Relaxed surfaces of TiTlCd3Ta3O14 (R-3m)

Miller indices refer to the conventional cell with roughly a = 7.3 Å, c = 17.7 Å. A slab's termination, or an adsorbate's site, needn't be the most stable one. Unless it was free, the lattice is the bulk crystal's, which may come from another functional.

A (11-20) slab (9 Cd, 42 O, 9 Ta, 3 Ti and 3 Tl atoms), relaxed in r2SCAN+rVV10 with the first 26 atoms held:
66
Lattice="7.2165 0 0 -0.2589 10.2936 0 0 0 25.9173" pbc="T T F"
Ta 1.739 2.573 11.122
Cd 5.348 2.573 11.122
Cd 1.61 7.72 11.122
Ta 5.218 7.72 11.122
O 0.279 3.847 11.524
O 3.125 3.872 11.532
O 3.833 6.421 11.532
O 6.678 6.447 11.524
Cd 0 0 12.959
Tl 3.608 0 12.959
O 5.296 1.225 12.959
O 1.739 1.836 12.959
O 5.284 4.423 12.959
Ta -0.129 5.147 12.959
Ti 3.479 5.147 12.959
O 1.673 5.871 12.959
O 5.218 8.457 12.959
O 1.662 9.068 12.959
O 0.279 3.847 14.393
O 3.125 3.872 14.385
O 3.833 6.421 14.385
O 6.678 6.447 14.393
Ta 1.739 2.573 14.795
Cd 5.348 2.573 14.795
Cd 1.61 7.72 14.795
Ta 5.218 7.72 14.795
Ta 5.168 7.79 7.548
O 6.539 8.843 7.749
O 3.806 8.897 7.741
O 3.538 1.376 7.798
Cd 5.504 2.176 7.848
O 0.163 1.276 7.87
O 5.147 6.833 9.097
Ti 0.098 0.138 9.235
Ta 3.541 0.145 9.183
O 1.556 9.661 9.217
O 5.438 3.946 9.278
O 1.74 3.386 9.369
Tl 0.07 4.964 9.446
O 1.618 6.307 9.372
O 5.43 0.493 9.499
Cd 3.4 5.016 9.613
O 6.636 8.843 10.57
O 3.752 8.864 10.579
O 3.217 1.288 10.737
O 0.346 1.231 10.789
O 0.346 1.231 15.128
O 3.217 1.288 15.18
O 6.636 8.843 15.347
O 3.752 8.864 15.339
Cd 3.4 5.016 16.304
O 5.43 0.493 16.418
O 1.74 3.386 16.548
Tl 0.07 4.964 16.471
O 1.618 6.307 16.545
O 5.438 3.946 16.64
Ti 0.098 0.138 16.682
Ta 3.541 0.145 16.734
O 1.556 9.661 16.7
O 5.147 6.833 16.82
O 0.163 1.276 18.048
O 3.538 1.376 18.119
Cd 5.504 2.176 18.07
O 6.539 8.843 18.168
O 3.806 8.897 18.177
Ta 5.168 7.79 18.369

A (11-20) slab (15 Cd, 70 O, 15 Ta, 5 Ti and 5 Tl atoms), relaxed in r2SCAN+rVV10 with the first 34 atoms held:
110
Lattice="7.2165 0 0 -0.2589 10.2936 0 0 0 33.2622" pbc="T T F"
O 0.279 3.847 14.393
O 3.125 3.872 14.385
O 3.833 6.421 14.385
O 6.678 6.447 14.393
Ta 1.739 2.573 14.795
Cd 5.348 2.573 14.795
Cd 1.61 7.72 14.795
Ta 5.218 7.72 14.795
O 0.354 1.275 15.205
O 3.199 1.3 15.197
O 3.758 8.994 15.197
O 6.604 9.019 15.205
Ti 0 0 16.631
Ta 3.608 0 16.631
O 5.411 0.724 16.631
O 1.739 3.31 16.631
O 5.4 3.921 16.631
Tl -0.129 5.147 16.631
Cd 3.479 5.147 16.631
O 1.558 6.372 16.631
O 5.218 6.983 16.631
O 1.547 9.569 16.631
O 0.354 1.275 18.057
O 3.199 1.3 18.066
O 3.758 8.994 18.066
O 6.604 9.019 18.057
Ta 1.739 2.573 18.467
Cd 5.348 2.573 18.467
Cd 1.61 7.72 18.467
Ta 5.218 7.72 18.467
O 0.279 3.847 18.869
O 3.125 3.872 18.877
O 3.833 6.421 18.877
O 6.678 6.447 18.869
Ta 5.13 7.761 7.478
O 6.549 8.767 7.648
O 3.797 8.915 7.632
O 0.187 1.252 7.828
O 3.574 1.472 7.781
Cd 5.573 2.241 7.961
O 5.075 6.839 9.035
Ti 0.119 0.053 9.123
Ta 3.57 0.17 9.078
O 1.597 9.605 9.092
O 5.449 0.3 9.354
O 1.706 3.415 9.352
O 5.413 3.941 9.373
O 1.592 6.286 9.353
Tl -0.016 5.039 9.538
Cd 3.378 5.018 9.697
O 6.662 8.717 10.469
O 3.688 8.85 10.589
O 0.407 1.106 10.71
O 3.239 1.266 10.658
Cd 1.556 7.923 10.848
Ta 1.701 2.518 10.992
Ta 5.166 7.787 11.138
Cd 5.244 2.698 11.356
O 3.95 6.288 11.506
O 6.578 6.311 11.476
O 0.228 3.718 11.604
O 3.143 3.74 11.637
Tl 3.522 0.048 12.922
O 1.684 5.802 12.928
O 5.254 8.462 12.917
O 1.631 9.047 12.933
Cd 0.039 0.073 13.027
O 5.275 1.177 12.987
O 1.751 1.8 12.959
Ti 3.486 5.124 12.988
Ta -0.123 5.161 12.955
O 5.291 4.355 13.062
Cd 0.039 0.073 20.235
O 5.291 4.355 20.2
Tl 3.522 0.048 20.341
O 5.275 1.177 20.275
O 1.751 1.8 20.303
Ti 3.486 5.124 20.274
Ta -0.123 5.161 20.307
O 1.684 5.802 20.335
O 5.254 8.462 20.345
O 1.631 9.047 20.329
O 3.143 3.74 21.625
O 0.228 3.718 21.658
O 3.95 6.288 21.756
O 6.578 6.311 21.786
Cd 5.244 2.698 21.906
Ta 5.166 7.787 22.124
Ta 1.701 2.518 22.27
Cd 1.556 7.923 22.414
O 0.407 1.106 22.552
O 3.239 1.266 22.604
O 3.688 8.85 22.673
O 6.662 8.717 22.794
Cd 3.378 5.018 23.565
Tl -0.016 5.039 23.724
O 5.449 0.3 23.908
O 1.706 3.415 23.91
O 5.413 3.941 23.889
O 1.592 6.286 23.909
Ti 0.119 0.053 24.139
Ta 3.57 0.17 24.184
O 5.075 6.839 24.227
O 1.597 9.605 24.17
Cd 5.573 2.241 25.302
O 0.187 1.252 25.434
O 3.574 1.472 25.481
O 6.549 8.767 25.615
O 3.797 8.915 25.63
Ta 5.13 7.761 25.784
